Relaxed structures: In0.5Ga0.5Sb/In0.125Al0.625Ga0.25Sb on In0.25Al0.75Sb(001)

Each layer is strained to the substrate's lattice, and an alloy is one quasirandom cell.

Bulk In0.125Al0.625Ga0.25Sb, strained in its (001) plane (10 Al, 4 Ga, 2 In and 16 Sb atoms), relaxed in r2SCAN+rVV10:
32
Lattice="8.8459 0 0 0 8.8459 0 0 0 12.2752" pbc="T T T"
Ga 4.443 0.014 0.787
In 8.835 0.015 0.782
Ga 4.441 4.409 0.786
Al 8.831 4.407 0.783
Sb 2.223 4.426 2.294
Sb 6.626 4.412 2.321
Sb 6.549 0.008 2.389
Sb 2.303 8.845 2.362
Al 2.233 2.224 3.849
Al 6.616 2.223 3.854
Al 2.232 6.623 3.851
Al 6.615 6.622 3.858
Sb 8.835 2.21 5.346
Sb 4.435 2.217 5.38
Sb 0.001 6.635 5.362
Sb 4.422 6.635 5.398
Ga 4.441 0.013 6.893
Al 8.83 0.008 6.885
Al 4.436 4.417 6.891
Al 8.826 4.413 6.883
Sb 2.218 4.339 8.349
Sb 2.221 0.081 8.364
Sb 6.619 4.429 8.428
Sb 6.625 8.836 8.444
Al 2.234 2.222 9.957
Al 6.615 2.221 9.959
In 2.23 6.625 9.955
Ga 6.606 6.621 9.957
Sb 0.002 2.293 11.431
Sb 4.426 2.211 11.522
Sb 8.751 6.554 11.497
Sb 4.506 6.635 11.585

A superlattice of the two layers (15 Al, 18 Ga, 15 In and 48 Sb atoms), relaxed in r2SCAN:
96
Lattice="8.8459 0 0 0 8.8459 0 0 0 37.5465" pbc="T T T"
Ga 8.829 4.446 0.728
Ga 4.441 8.823 0.749
Ga 4.435 4.441 0.773
In 8.833 8.831 0.785
Sb 2.2 4.432 2.208
Sb 6.639 4.497 2.275
Sb 2.328 8.844 2.32
Sb 6.523 8.763 2.385
Ga 6.593 6.592 3.909
In 6.598 2.245 3.959
In 2.254 2.255 3.959
In 2.244 6.598 3.967
Sb 8.726 6.632 5.47
Sb 0.003 2.204 5.599
Sb 4.536 6.528 5.588
Sb 4.426 2.318 5.717
Ga 4.464 4.465 7.248
In 8.806 4.462 7.233
In 4.46 8.806 7.239
In 8.798 8.798 7.237
Sb 2.308 4.529 8.781
Sb 6.537 4.426 8.895
Sb 2.205 8.738 8.886
Sb 6.63 0.003 9.002
In 2.24 2.243 10.422
Ga 6.598 2.246 10.44
Ga 2.244 6.599 10.426
Ga 6.604 6.605 10.432
Sb -0.001 6.533 11.874
Sb 8.742 2.317 11.978
Sb 4.426 6.637 11.972
Sb 4.52 2.202 12.075
Ga 4.453 4.454 13.5
Ga 8.803 4.462 13.523
Ga 4.463 8.807 13.539
In 8.809 8.813 13.515
Sb 2.222 4.426 14.939
Sb 2.302 0.003 15.053
Sb 6.607 4.53 15.066
Sb 6.546 8.735 15.178
In 6.592 2.246 16.704
In 2.261 2.255 16.7
In 2.248 6.597 16.696
Ga 6.584 6.594 16.741
Sb 0.005 2.304 18.337
Sb 8.762 6.544 18.253
Sb 4.493 6.614 18.388
Sb 4.426 2.227 18.472
Ga 4.44 4.444 19.942
Al 8.836 4.448 19.894
Ga 4.439 8.823 19.909
In 8.838 8.823 19.877
Sb 2.213 4.447 21.429
Sb 6.639 4.437 21.448
Sb 2.296 8.827 21.482
Sb 6.556 8.834 21.499
Al 2.228 2.223 22.954
Al 6.622 2.222 22.951
Al 2.228 6.627 22.996
Al 6.62 6.626 22.999
Sb 4.438 2.218 24.481
Sb 8.834 2.209 24.456
Sb 0.001 6.637 24.502
Sb 4.424 6.637 24.529
Ga 4.444 0.021 26.01
Al 8.831 0.015 26.005
Al 4.438 4.412 26.009
Al 8.827 4.408 26.004
Sb 2.221 0.084 27.478
Sb 2.219 4.336 27.468
Sb 6.621 4.426 27.55
Sb 6.629 8.839 27.56
Al 2.232 2.218 29.073
Al 6.62 2.217 29.076
In 2.228 6.628 29.072
Ga 6.61 6.625 29.078
Sb 0.003 2.288 30.549
Sb 4.427 2.201 30.627
Sb 8.753 6.558 30.628
Sb 4.506 6.643 30.701
Ga 4.444 4.402 32.149
Ga 4.445 0.019 32.19
In 8.835 0.022 32.195
Al 8.833 4.4 32.175
Sb 2.241 4.414 33.663
Sb 6.612 4.398 33.69
Sb 2.309 0.01 33.776
Sb 6.546 0.02 33.805
Al 2.25 6.602 35.218
Al 6.601 6.6 35.223
Al 2.253 2.246 35.26
Al 6.601 2.244 35.271
Sb 8.842 2.292 36.721
Sb 0.002 6.56 36.673
Sb 4.435 2.227 36.832
Sb 4.425 6.614 36.78
